Relaxed structures from a DFT study of Cl substituting for Sc at the Σ5 (210)[001] symmetric tilt grain boundary in L12 Al3Sc

They can include metastable forms and reference structures, such as a clean host or a free molecule. Learned potentials proposed many of the starting structures, and made any amorphous part.

A slab (Al126ClSc41), relaxed in r2SCAN with the first 24 atoms held:
168
Lattice="12.2598 0 0 0 9.1379 0 0 0 38.92" pbc="T T F"
Al 0.001 6.84 17.536
Al 4.088 6.84 17.536
Al 8.174 6.84 17.536
Al 2.044 8.568 18.208
Al 6.131 8.568 18.208
Al 10.217 8.568 18.208
Sc 0.001 3.914 18.576
Sc 4.088 3.914 18.576
Sc 8.174 3.914 18.576
Al 2.044 6.105 19.265
Al 6.131 6.105 19.265
Al 10.217 6.105 19.265
Al 2.044 1.536 19.653
Al 6.131 1.536 19.653
Al 10.217 1.536 19.653
Sc 0.001 8.483 20.342
Sc 4.088 8.483 20.342
Sc 8.174 8.483 20.342
Al 2.044 3.999 20.71
Al 6.131 3.999 20.71
Al 10.217 3.999 20.71
Al 0.001 2.271 21.382
Al 4.088 2.271 21.382
Al 8.174 2.271 21.382
Al 2.038 7.722 6.491
Al 6.125 7.722 6.491
Al 10.211 7.722 6.491
Sc 4.082 0.466 7.272
Sc 8.169 0.466 7.272
Sc 12.256 0.466 7.272
Al 2.037 5.135 7.479
Al 6.124 5.135 7.479
Al 10.211 5.135 7.479
Al 4.082 6.813 8.111
Al 8.169 6.813 8.111
Al 12.255 6.813 8.111
Al 2.041 2.312 8.267
Al 6.128 2.312 8.267
Al 10.214 2.312 8.267
Al 2.04 8.66 9.119
Al 6.126 8.66 9.119
Al 10.213 8.66 9.119
Sc 4.083 4.132 9.238
Sc 8.169 4.132 9.238
Sc 12.256 4.132 9.238
Al 4.083 1.381 10.037
Al 8.17 1.381 10.037
Al 12.257 1.381 10.037
Al 2.039 5.968 10.127
Al 6.126 5.968 10.127
Al 10.213 5.968 10.127
Al 2.04 3.201 11.014
Al 6.127 3.201 11.014
Al 10.213 3.201 11.014
Sc 4.083 7.791 11.017
Sc 8.17 7.791 11.017
Sc 12.256 7.791 11.017
Al 2.041 0.478 11.906
Al 6.127 0.479 11.905
Al 10.214 0.479 11.905
Al 4.083 5.048 11.951
Al 8.17 5.048 11.951
Al 12.256 5.048 11.952
Sc 4.084 2.301 12.838
Sc 8.171 2.301 12.838
Sc 12.257 2.301 12.838
Al 2.041 6.868 12.859
Al 6.127 6.868 12.858
Al 10.214 6.868 12.859
Al 2.041 4.13 13.799
Al 6.128 4.13 13.798
Al 10.214 4.13 13.799
Al 4.084 8.697 13.765
Al 8.17 8.697 13.765
Al 12.257 8.697 13.765
Al 2.04 1.371 14.645
Al 6.127 1.371 14.644
Al 10.214 1.371 14.645
Sc 4.084 5.966 14.72
Sc 8.171 5.966 14.72
Sc 12.258 5.966 14.721
Al -0.001 3.233 15.619
Al 4.086 3.233 15.619
Al 8.172 3.233 15.619
Al 2.041 7.782 15.586
Al 6.127 7.782 15.586
Al 10.214 7.782 15.586
Sc 0 0.468 16.507
Sc 4.087 0.468 16.507
Sc 8.173 0.468 16.505
Al 2.042 5.038 16.596
Al 6.129 5.037 16.596
Al 10.215 5.037 16.596
Al 2.044 2.371 17.192
Al 6.13 2.37 17.192
Al 10.216 2.37 17.192
Al 2.044 6.945 21.726
Al 6.129 6.943 21.726
Al 10.217 6.943 21.724
Al 2.044 0.473 22.323
Al 6.127 0.471 22.322
Al 10.216 0.471 22.321
Sc 0.001 5.042 22.408
Sc 4.088 5.041 22.408
Sc 8.17 5.039 22.405
Al 2.043 3.218 23.333
Al 6.125 3.213 23.333
Al 10.213 3.215 23.329
Al 4.085 7.806 23.3
Al 8.174 7.804 23.298
Al 12.258 7.808 23.295
Sc 0 1.404 24.207
Sc 4.084 1.4 24.207
Sc 8.168 1.399 24.194
Al 2.043 5.945 24.27
Al 6.126 5.942 24.275
Al 10.212 5.944 24.267
Al 8.167 4.129 25.149
Al 2.043 8.703 25.115
Al 6.129 8.7 25.123
Al 10.21 8.702 25.113
Al 4.085 4.133 25.156
Al 12.256 4.14 25.151
Al 2.046 2.312 26.068
Al 6.129 2.3 26.063
Al 10.207 2.302 26.054
Sc 4.082 6.874 26.082
Sc 8.172 6.864 26.078
Sc 12.258 6.881 26.065
Al 4.088 0.481 26.975
Al 8.169 0.474 26.962
Al 12.25 0.484 26.954
Al 6.125 5.05 27.017
Al 2.036 5.056 27.017
Al 10.219 5.052 27.017
Sc 4.085 3.224 27.91
Sc 8.168 3.222 27.887
Sc 12.25 3.222 27.881
Al 2.032 7.769 27.903
Al 6.133 7.773 27.909
Al 10.214 7.77 27.89
Al 2.035 1.424 28.829
Al 6.141 1.389 28.794
Al 10.205 1.404 28.768
Al 4.092 5.947 28.886
Al 8.169 5.945 28.879
Al 12.245 5.935 28.922
Sc 12.238 8.721 29.631
Sc 4.067 8.697 29.681
Sc 8.209 8.693 29.695
Al 6.133 4.078 29.799
Al 10.255 4.135 29.836
Al 1.982 4.191 29.81
Al 10.271 6.827 30.63
Al 1.992 6.855 30.59
Al 6.125 6.894 30.647
Al 4.131 2.211 30.807
Al 8.181 2.244 30.782
Al 12.194 2.291 30.757
Al 6.139 0.53 31.423
Al 10.27 0.599 31.441
Al 1.95 0.489 31.464
Sc 8.143 5.038 31.634
Sc 4.091 5.017 31.689
Al 2.005 3.044 32.218
Al 6.184 3.116 32.419
Al 10.182 3.241 32.436
Cl 2.627 4.491 33.804

A slab (Al126ClSc41), relaxed in r2SCAN with the first 24 atoms held:
168
Lattice="12.2598 0 0 0 9.1379 0 0 0 38.92" pbc="T T F"
Al 0.001 6.84 17.536
Al 4.088 6.84 17.536
Al 8.174 6.84 17.536
Al 2.044 8.568 18.208
Al 6.131 8.568 18.208
Al 10.217 8.568 18.208
Sc 0.001 3.914 18.576
Sc 4.088 3.914 18.576
Sc 8.174 3.914 18.576
Al 2.044 6.105 19.265
Al 6.131 6.105 19.265
Al 10.217 6.105 19.265
Al 2.044 1.536 19.653
Al 6.131 1.536 19.653
Al 10.217 1.536 19.653
Sc 0.001 8.483 20.342
Sc 4.088 8.483 20.342
Sc 8.174 8.483 20.342
Al 2.044 3.999 20.71
Al 6.131 3.999 20.71
Al 10.217 3.999 20.71
Al 0.001 2.271 21.382
Al 4.088 2.271 21.382
Al 8.174 2.271 21.382
Al 2.038 7.721 6.491
Al 6.125 7.721 6.491
Al 10.211 7.721 6.491
Sc 4.083 0.465 7.272
Sc 8.169 0.465 7.272
Sc 12.256 0.465 7.272
Al 2.037 5.135 7.479
Al 6.124 5.134 7.478
Al 10.211 5.135 7.479
Al 4.082 6.812 8.111
Al 8.169 6.813 8.111
Al 12.256 6.813 8.111
Al 2.041 2.311 8.266
Al 6.128 2.311 8.267
Al 10.214 2.311 8.267
Al 2.04 8.659 9.119
Al 6.126 8.659 9.119
Al 10.213 8.659 9.119
Sc 4.083 4.131 9.238
Sc 8.17 4.131 9.238
Sc 12.256 4.131 9.238
Al 4.083 1.38 10.036
Al 8.17 1.38 10.036
Al 12.257 1.38 10.036
Al 2.039 5.967 10.126
Al 6.126 5.967 10.126
Al 10.213 5.967 10.127
Al 2.04 3.2 11.014
Al 6.127 3.2 11.014
Al 10.214 3.2 11.014
Sc 4.083 7.79 11.017
Sc 8.17 7.79 11.017
Sc 12.256 7.79 11.017
Al 2.041 0.478 11.905
Al 6.127 0.478 11.905
Al 10.214 0.478 11.905
Al 4.083 5.048 11.951
Al 8.17 5.047 11.951
Al 12.257 5.047 11.952
Sc 4.084 2.3 12.838
Sc 8.171 2.3 12.838
Sc 12.257 2.3 12.838
Al 2.041 6.867 12.858
Al 6.128 6.867 12.858
Al 10.214 6.867 12.858
Al 2.041 4.13 13.799
Al 6.128 4.13 13.799
Al 10.215 4.129 13.799
Al 4.084 8.697 13.765
Al 8.17 8.696 13.765
Al 12.257 8.696 13.765
Al 2.04 1.371 14.644
Al 6.127 1.371 14.644
Al 10.214 1.371 14.644
Sc 4.084 5.966 14.72
Sc 8.171 5.965 14.721
Sc 12.258 5.965 14.721
Al -0.001 3.232 15.618
Al 4.086 3.233 15.618
Al 8.172 3.232 15.618
Al 2.041 7.782 15.586
Al 6.127 7.782 15.586
Al 10.214 7.782 15.586
Sc 0 0.467 16.506
Sc 4.086 0.468 16.506
Sc 8.173 0.467 16.506
Al 2.043 5.037 16.596
Al 6.129 5.037 16.596
Al 10.216 5.037 16.596
Al 2.044 2.37 17.192
Al 6.13 2.37 17.192
Al 10.217 2.37 17.191
Al 2.042 6.942 21.725
Al 6.132 6.942 21.728
Al 10.215 6.94 21.724
Al 2.043 0.47 22.321
Al 6.129 0.471 22.322
Al 10.213 0.469 22.321
Sc 0 5.04 22.413
Sc 4.089 5.041 22.406
Sc 8.171 5.039 22.411
Al 2.044 3.214 23.328
Al 6.126 3.215 23.333
Al 10.211 3.216 23.332
Al 4.085 7.802 23.299
Al 8.176 7.803 23.303
Al 12.256 7.806 23.296
Sc 4.086 1.397 24.199
Sc 8.169 1.4 24.2
Sc 12.257 1.403 24.197
Al 2.043 5.943 24.27
Al 6.128 5.943 24.279
Al 10.21 5.944 24.272
Al 2.043 8.7 25.114
Al 6.128 8.699 25.126
Al 10.212 8.701 25.117
Al -0.001 4.138 25.152
Al 4.085 4.129 25.155
Al 8.167 4.134 25.159
Al 2.048 2.301 26.054
Al 6.125 2.303 26.064
Al 10.21 2.301 26.057
Sc 4.081 6.864 26.081
Sc 8.175 6.868 26.096
Sc 12.259 6.873 26.071
Al 0.005 0.482 26.938
Al 4.083 0.472 26.966
Al 8.159 0.485 26.951
Al 2.037 5.048 27.023
Al 6.126 5.05 27.028
Al 10.221 5.05 27.035
Sc 0.002 3.222 27.87
Sc 4.083 3.219 27.901
Sc 8.163 3.223 27.9
Al 2.034 7.76 27.898
Al 6.12 7.771 27.91
Al 10.225 7.787 27.873
Al 2.035 1.401 28.766
Al 6.119 1.393 28.801
Al 10.223 1.429 28.789
Al 4.082 5.942 28.886
Al 8.2 5.951 28.937
Al 12.246 5.927 28.956
Sc 8.198 8.717 29.648
Sc 12.247 8.715 29.618
Sc 4.042 8.694 29.694
Al 1.99 4.137 29.835
Al 6.132 4.079 29.811
Al 10.263 4.152 29.842
Al 1.978 6.832 30.644
Al 6.128 6.889 30.621
Al 0.003 2.3 30.741
Al 10.291 6.889 30.712
Al 4.07 2.231 30.818
Al 8.137 2.221 30.78
Al 6.129 0.529 31.423
Al 1.948 0.603 31.415
Al 10.285 0.566 31.391
Sc 4.111 5.023 31.64
Sc 8.168 5.023 31.723
Al 6.104 3.092 32.436
Al 10.194 3.059 32.351
Al 2.024 3.253 32.42
Cl 9.69 6.544 33.002

A slab (Al126ClSc41), relaxed in r2SCAN with the first 24 atoms held:
168
Lattice="12.2598 0 0 0 9.1379 0 0 0 38.92" pbc="T T F"
Al 0.001 6.84 17.536
Al 4.088 6.84 17.536
Al 8.174 6.84 17.536
Al 2.044 8.568 18.208
Al 6.131 8.568 18.208
Al 10.217 8.568 18.208
Sc 0.001 3.914 18.576
Sc 4.088 3.914 18.576
Sc 8.174 3.914 18.576
Al 2.044 6.105 19.265
Al 6.131 6.105 19.265
Al 10.217 6.105 19.265
Al 2.044 1.536 19.653
Al 6.131 1.536 19.653
Al 10.217 1.536 19.653
Sc 0.001 8.483 20.342
Sc 4.088 8.483 20.342
Sc 8.174 8.483 20.342
Al 2.044 3.999 20.71
Al 6.131 3.999 20.71
Al 10.217 3.999 20.71
Al 0.001 2.271 21.382
Al 4.088 2.271 21.382
Al 8.174 2.271 21.382
Cl 12.253 1.915 5.146
Al 2.103 7.678 6.468
Al 6.124 7.706 6.493
Al 10.147 7.679 6.466
Sc 12.257 0.549 7.032
Sc 4.091 0.455 7.266
Sc 8.16 0.454 7.266
Al 2.032 5.125 7.485
Al 6.123 5.127 7.491
Al 10.215 5.126 7.484
Al 4.085 6.806 8.131
Al 8.166 6.806 8.13
Al 12.256 6.823 8.056
Al 2.059 2.322 8.311
Al 6.127 2.317 8.266
Al 10.197 2.32 8.313
Al 2.026 8.669 9.074
Al 6.126 8.659 9.122
Al 10.228 8.669 9.073
Sc 8.17 4.134 9.25
Sc 4.082 4.135 9.25
Sc 12.256 4.15 9.26
Al 4.087 1.377 10.038
Al 8.165 1.377 10.038
Al 12.257 1.378 9.988
Al 2.042 5.974 10.123
Al 6.126 5.968 10.138
Al 10.21 5.974 10.123
Al 2.041 3.202 11.022
Al 6.127 3.198 11.021
Al 10.213 3.203 11.022
Sc 4.081 7.792 11.019
Sc 8.171 7.792 11.018
Sc 12.256 7.79 11.002
Al 2.038 0.482 11.889
Al 6.127 0.475 11.91
Al 10.217 0.482 11.888
Al 4.081 5.046 11.959
Al 8.172 5.046 11.959
Al 12.256 5.051 11.956
Sc 4.083 2.297 12.842
Sc 8.172 2.297 12.842
Sc 12.257 2.301 12.835
Al 2.04 6.871 12.854
Al 6.128 6.868 12.862
Al 10.216 6.872 12.854
Al 2.041 4.13 13.801
Al 6.128 4.13 13.802
Al 10.215 4.13 13.802
Al 4.084 8.696 13.766
Al 8.17 8.696 13.766
Al 12.257 8.699 13.755
Al 2.039 1.372 14.644
Al 6.127 1.37 14.646
Al 10.215 1.372 14.644
Sc 4.083 5.967 14.721
Sc 8.172 5.967 14.721
Sc 12.258 5.968 14.718
Al -0.001 3.233 15.618
Al 4.085 3.233 15.621
Al 8.173 3.233 15.62
Al 2.041 7.784 15.584
Al 6.127 7.781 15.587
Al 10.214 7.784 15.584
Sc 0 0.467 16.503
Sc 4.086 0.469 16.509
Sc 8.173 0.469 16.508
Al 2.042 5.037 16.596
Al 6.129 5.038 16.597
Al 10.216 5.037 16.596
Al 2.042 2.371 17.191
Al 6.13 2.371 17.192
Al 10.218 2.371 17.191
Al 2.044 6.944 21.725
Al 6.13 6.944 21.727
Al 10.216 6.943 21.725
Al 2.044 0.471 22.322
Al 6.128 0.472 22.323
Al 10.213 0.471 22.322
Sc 0 5.04 22.409
Sc 4.089 5.04 22.406
Sc 8.171 5.04 22.407
Al 2.043 3.216 23.33
Al 6.127 3.215 23.333
Al 10.211 3.216 23.33
Al -0.001 7.807 23.295
Al 4.084 7.805 23.301
Al 8.173 7.805 23.301
Sc 4.086 1.4 24.201
Sc 8.168 1.4 24.201
Sc 12.257 1.403 24.199
Al 2.043 5.945 24.269
Al 6.127 5.944 24.278
Al 10.211 5.945 24.269
Al 2.043 8.704 25.116
Al 6.127 8.704 25.128
Al 10.211 8.704 25.117
Al 4.086 4.132 25.154
Al 8.168 4.133 25.154
Al 12.257 4.138 25.151
Al 2.046 2.306 26.058
Al 6.127 2.303 26.065
Al 10.209 2.306 26.057
Sc 4.081 6.872 26.081
Sc 8.174 6.872 26.082
Sc 12.257 6.878 26.064
Al 12.256 0.483 26.948
Al 4.085 0.48 26.972
Al 8.167 0.481 26.972
Al 2.036 5.056 27.024
Al 6.128 5.058 27.021
Al 10.219 5.057 27.026
Sc 4.085 3.227 27.901
Sc 8.166 3.228 27.901
Sc 12.255 3.224 27.878
Al 2.032 7.774 27.899
Al 6.127 7.787 27.917
Al 10.222 7.775 27.9
Al 2.034 1.414 28.773
Al 6.127 1.402 28.801
Al 10.217 1.416 28.774
Al 12.256 5.942 28.923
Al 4.081 5.959 28.883
Al 8.171 5.96 28.883
Sc 12.255 8.736 29.636
Sc 4.038 8.716 29.705
Sc 8.214 8.715 29.705
Al 6.126 4.096 29.796
Al 1.994 4.152 29.832
Al 10.259 4.151 29.832
Al 1.973 6.844 30.637
Al 10.282 6.843 30.638
Al 6.126 6.92 30.641
Al 4.072 2.262 30.825
Al 8.18 2.262 30.823
Al 12.256 2.344 30.786
Al 1.954 0.645 31.426
Al 6.124 0.57 31.42
Al 10.294 0.644 31.428
Sc 4.109 5.057 31.639
Sc 8.143 5.058 31.639
Al 6.127 3.157 32.422
Al 2.019 3.304 32.426
Al 10.228 3.301 32.429

A slab (Al126ClSc41), relaxed in r2SCAN with the first 24 atoms held:
168
Lattice="12.2598 0 0 0 9.1379 0 0 0 38.92" pbc="T T F"
Al 0.001 6.84 17.536
Al 4.088 6.84 17.536
Al 8.174 6.84 17.536
Al 2.044 8.568 18.208
Al 6.131 8.568 18.208
Al 10.217 8.568 18.208
Sc 0.001 3.914 18.576
Sc 4.088 3.914 18.576
Sc 8.174 3.914 18.576
Al 2.044 6.105 19.265
Al 6.131 6.105 19.265
Al 10.217 6.105 19.265
Al 2.044 1.536 19.653
Al 6.131 1.536 19.653
Al 10.217 1.536 19.653
Sc 0.001 8.483 20.342
Sc 4.088 8.483 20.342
Sc 8.174 8.483 20.342
Al 2.044 3.999 20.71
Al 6.131 3.999 20.71
Al 10.217 3.999 20.71
Al 0.001 2.271 21.382
Al 4.088 2.271 21.382
Al 8.174 2.271 21.382
Al 2.038 7.721 6.491
Al 6.125 7.721 6.491
Al 10.211 7.721 6.491
Sc 4.082 0.465 7.272
Sc 8.169 0.465 7.272
Sc 12.256 0.465 7.272
Al 2.037 5.134 7.479
Al 6.124 5.134 7.479
Al 10.211 5.134 7.479
Al 4.082 6.812 8.111
Al 8.169 6.812 8.111
Al 12.255 6.812 8.111
Al 2.041 2.311 8.267
Al 6.128 2.311 8.267
Al 10.214 2.311 8.267
Al 2.04 8.659 9.119
Al 6.126 8.659 9.119
Al 10.213 8.659 9.119
Sc 4.083 4.131 9.238
Sc 8.169 4.131 9.238
Sc 12.256 4.131 9.238
Al 4.083 1.38 10.037
Al 8.17 1.38 10.037
Al 12.256 1.38 10.036
Al 2.039 5.967 10.127
Al 6.126 5.967 10.127
Al 10.212 5.967 10.127
Al 2.04 3.2 11.014
Al 6.127 3.2 11.014
Al 10.213 3.2 11.014
Sc 4.083 7.79 11.017
Sc 8.17 7.79 11.017
Sc 12.256 7.79 11.017
Al 2.041 0.478 11.905
Al 6.127 0.478 11.905
Al 10.214 0.478 11.905
Al 4.083 5.048 11.951
Al 8.17 5.047 11.951
Al 12.256 5.048 11.951
Sc 4.084 2.3 12.838
Sc 8.171 2.3 12.838
Sc 12.257 2.3 12.838
Al 2.041 6.867 12.858
Al 6.128 6.867 12.858
Al 10.214 6.867 12.858
Al 2.041 4.13 13.798
Al 6.128 4.13 13.799
Al 10.214 4.13 13.798
Al 4.084 8.696 13.765
Al 8.17 8.696 13.765
Al 12.257 8.696 13.765
Al 2.04 1.371 14.644
Al 6.127 1.371 14.644
Al 10.214 1.371 14.644
Sc 4.084 5.965 14.72
Sc 8.171 5.965 14.72
Sc 12.257 5.965 14.721
Al -0.001 3.232 15.618
Al 4.086 3.233 15.618
Al 8.172 3.233 15.618
Al 2.041 7.781 15.586
Al 6.127 7.782 15.586
Al 10.214 7.782 15.586
Sc 0 0.467 16.506
Sc 4.086 0.467 16.506
Sc 8.173 0.468 16.506
Al 2.042 5.037 16.596
Al 6.129 5.037 16.596
Al 10.216 5.037 16.597
Al 2.044 2.37 17.192
Al 6.13 2.369 17.193
Al 10.217 2.37 17.192
Al 2.049 6.944 21.723
Al 6.13 6.943 21.728
Al 10.211 6.943 21.724
Al 2.047 0.472 22.32
Al 6.129 0.472 22.327
Al 10.211 0.471 22.321
Sc 0 5.043 22.403
Sc 4.094 5.039 22.41
Sc 8.165 5.038 22.41
Al 2.048 3.216 23.324
Al 6.127 3.214 23.343
Al 10.206 3.216 23.325
Al -0.001 7.809 23.285
Al 4.089 7.805 23.302
Al 8.17 7.805 23.303
Sc 4.091 1.4 24.212
Sc 8.164 1.399 24.212
Sc 12.258 1.405 24.194
Al 2.051 5.944 24.262
Al 6.128 5.94 24.283
Al 10.205 5.943 24.262
Al 12.257 4.142 25.124
Al 2.048 8.7 25.108
Al 6.128 8.702 25.134
Al 10.208 8.7 25.107
Al 4.091 4.13 25.166
Al 8.163 4.13 25.166
Al 2.056 2.31 26.05
Sc 12.258 6.876 26.045
Al 6.127 2.304 26.096
Al 10.2 2.31 26.05
Sc 4.09 6.874 26.084
Sc 8.165 6.874 26.084
Al 12.257 0.474 26.915
Al 4.097 0.481 26.99
Al 8.157 0.481 26.99
Al 6.128 5.044 27.031
Al 2.045 5.054 26.992
Al 10.211 5.054 26.995
Sc 12.257 3.229 27.804
Al 2.042 7.763 27.882
Al 6.127 7.786 27.935
Al 10.212 7.763 27.881
Sc 4.069 3.227 27.958
Sc 8.183 3.227 27.958
Al 2.015 1.384 28.76
Al 6.127 1.393 28.835
Al 10.238 1.387 28.762
Al 12.257 5.94 28.868
Al 4.081 5.956 28.884
Al 8.172 5.955 28.884
Sc 12.256 8.686 29.572
Sc 4.034 8.696 29.726
Sc 8.22 8.695 29.727
Al 6.126 4.083 29.811
Al 1.931 4.18 29.792
Al 10.322 4.179 29.792
Al 12.255 2.251 30.529
Al 1.953 6.835 30.634
Al 10.302 6.832 30.632
Al 6.128 6.88 30.654
Al 4.093 2.205 30.889
Al 8.156 2.202 30.887
Al 6.124 0.525 31.447
Al 1.888 0.584 31.425
Al 10.361 0.583 31.429
Sc 4.075 5.022 31.612
Sc 8.176 5.021 31.608
Al 1.849 3.208 32.296
Al 10.395 3.204 32.297
Al 6.125 3.166 32.439
Cl 12.253 3.666 33.742
